Relaxed crystal structures

Y2Nb2C3 (R-3m), relaxed in r2SCAN:
{"group": "R-3m", "cell": {"a": 3.337, "c": 33.323}, "sites": [["Y", "6c", 0, 0, 0.1157], ["Nb", "6c", 0, 0, 0.3691], ["C", "3a", 0, 0, 0], ["C", "6c", 0, 0, 0.2585]]}
